Relaxed structures: P4/mmm FePt(101) on P63/mmc Ti(10-11)

4 cells of FePt(101) on 3 of Ti(10-11), with [12-1] along [1-10-1]; the film is strained by −3.1% and −4.5% in the plane and +4.2% along its normal. The learned potential PET-MAD placed the film on the substrate, for up to three pairs of terminations. DFT then relaxed up to 6 Å on each side of the interface, with the rest of the substrate held and the rest of the film rigid, and the same atoms of each slab alone.

The interface (24 Fe, 24 Pt and 36 Ti atoms), relaxed in r2SCAN+rVV10:
84
Lattice="-4.395 -5.2863 0 4.395 -5.2863 0 0 0 38.4" pbc="T T F"
Ti -2.938 -5.401 6.801
Ti -0.009 -5.401 6.801
Ti 2.921 -5.401 6.801
Ti -1.476 -7.837 7.187
Ti 1.454 -7.837 7.187
Ti -0.011 -2.551 7.187
Ti 0.001 -9.565 8.829
Ti -1.464 -4.278 8.829
Ti 1.466 -4.278 8.829
Ti -2.934 -6.689 9.26
Ti -0.004 -6.689 9.26
Ti 2.926 -6.689 9.26
Ti -1.466 -8.329 11.094
Ti 1.464 -8.329 11.094
Ti -0.001 -3.043 11.094
Ti -1.465 -5.483 11.463
Ti 1.465 -5.483 11.463
Ti 0 -0.197 11.463
Ti 0 -7.111 13.318
Ti -1.465 -1.825 13.318
Ti 1.465 -1.825 13.318
Ti -2.939 -4.29 13.681
Ti -0.021 -4.292 13.691
Ti 2.914 -4.266 13.661
Ti -1.476 -5.91 15.641
Ti 1.501 -5.84 15.572
Ti -0.053 -0.556 15.57
Ti -1.516 -3.103 15.833
Ti -0.056 -8.328 15.886
Ti 1.424 -3.023 15.892
Ti -2.937 -4.613 17.807
Ti -0.069 -4.625 17.798
Ti 1.397 -7.148 17.947
Ti -0.187 -1.875 17.949
Ti 2.924 -4.613 18.127
Ti -1.58 -7.065 18.273
Pt 0.477 -8.516 19.976
Pt -3.794 -5.855 20.034
Pt 0.654 -3.23 20
Pt 0.526 -5.875 20.056
Fe 2.758 -7.171 20.309
Fe -1.625 -4.491 20.264
Fe 2.781 -4.587 20.57
Fe -1.603 -7.173 20.674
Fe -0.252 -4.57 22.441
Fe -0.247 -1.893 22.41
Pt -2.437 -3.226 22.455
Fe -0.227 -9.818 22.584
Fe -0.215 -7.202 22.635
Pt -2.476 -5.853 22.601
Pt 1.934 -5.885 22.572
Pt 1.902 -3.235 22.632
Fe 1.251 -7.214 24.812
Pt -0.954 -5.866 24.836
Pt 3.453 -5.877 24.818
Fe 1.24 -4.58 24.82
Fe -3.15 -4.515 24.81
Pt -0.931 -3.228 24.758
Fe 1.239 -1.89 24.821
Pt -0.966 -8.516 24.858
Pt 0.584 -8.516 27.072
Fe -1.614 -7.194 27.072
Fe 2.781 -7.194 27.072
Pt -3.811 -5.872 27.072
Pt 0.583 -5.872 27.072
Fe -1.614 -4.551 27.072
Fe 2.781 -4.551 27.072
Pt 0.583 -3.229 27.072
Fe -0.072 -9.837 29.361
Fe -0.072 -7.194 29.361
Pt -2.269 -5.872 29.361
Pt 2.126 -5.872 29.361
Fe -0.072 -4.551 29.361
Pt -2.269 -3.229 29.361
Pt 2.126 -3.229 29.361
Fe -0.072 -1.908 29.361
Pt -0.727 -8.516 31.65
Fe 1.471 -7.194 31.65
Pt -0.727 -5.872 31.65
Pt 3.668 -5.872 31.65
Fe -2.924 -4.551 31.65
Fe 1.471 -4.551 31.65
Pt -0.727 -3.229 31.65
Fe 1.47 -1.908 31.65

The strained slab of P4/mmm FePt(101) alone (24 Fe and 24 Pt atoms), relaxed in r2SCAN+rVV10:
48
Lattice="-4.395 -5.2863 0 4.395 -5.2863 0 0 0 25.6" pbc="T T F"
Fe -2.635 -7.176 6.991
Fe 1.76 -7.176 6.991
Fe -2.635 -4.533 6.991
Fe 1.76 -4.533 6.991
Pt -0.446 -8.498 7.341
Pt -0.446 -5.855 7.341
Pt -0.446 -3.212 7.341
Pt -0.446 -0.568 7.341
Pt 1.7 -8.498 9.282
Pt -2.695 -5.855 9.282
Pt 1.7 -5.855 9.282
Pt 1.7 -3.212 9.282
Fe -0.488 -9.82 9.594
Fe -0.488 -7.176 9.594
Fe -0.488 -4.533 9.594
Fe -0.488 -1.89 9.594
Fe 0.929 -7.176 11.636
Fe -3.466 -4.533 11.636
Fe 0.929 -4.533 11.636
Fe 0.929 -1.89 11.636
Pt -1.287 -8.498 11.717
Pt -1.288 -5.855 11.717
Pt 3.107 -5.855 11.717
Pt -1.288 -3.212 11.717
Pt 0.236 -8.498 13.945
Fe -1.962 -7.176 13.945
Fe 2.433 -7.176 13.945
Pt 0.236 -5.855 13.945
Fe -1.962 -4.533 13.945
Fe 2.433 -4.533 13.945
Pt 0.236 -3.212 13.945
Pt 0.236 -0.568 13.945
Fe -0.42 -9.819 16.234
Fe -0.42 -7.176 16.234
Pt -2.617 -5.855 16.234
Pt 1.778 -5.855 16.234
Fe -0.42 -4.533 16.234
Pt -2.617 -3.212 16.234
Pt 1.778 -3.212 16.234
Fe -0.42 -1.89 16.234
Pt -1.075 -8.498 18.523
Fe 1.123 -7.176 18.523
Pt -1.075 -5.855 18.523
Pt 3.32 -5.855 18.523
Fe -3.272 -4.533 18.523
Fe 1.123 -4.533 18.523
Pt -1.075 -3.212 18.523
Fe 1.123 -1.89 18.523
